Relaxed structures from a DFT study of the gas-phase protolysis Al(C2H5)3 + HI → Al(C2H5)2I + C2H6

They can include metastable forms and fragments. Learned potentials proposed many of the starting structures.

A free molecule (1 Al, 4 C, 10 H and 1 I atoms, singlet), relaxed in ωB97X-D3(BJ):
16
pbc="F F F"
Al -0.182 -0.153 0.126
C 0.088 -0.453 -1.779
H 1.159 -0.695 -1.922
H -0.041 0.523 -2.287
C -0.796 -1.521 -2.435
H -1.866 -1.278 -2.334
H -0.656 -2.507 -1.963
H -0.583 -1.636 -3.511
C 0.779 1.172 1.181
H 1.86 0.987 1.033
H 0.603 2.156 0.706
C 0.444 1.232 2.678
H 1.026 2.006 3.205
H 0.647 0.27 3.175
H -0.623 1.449 2.844
I -1.86 -1.551 1.283
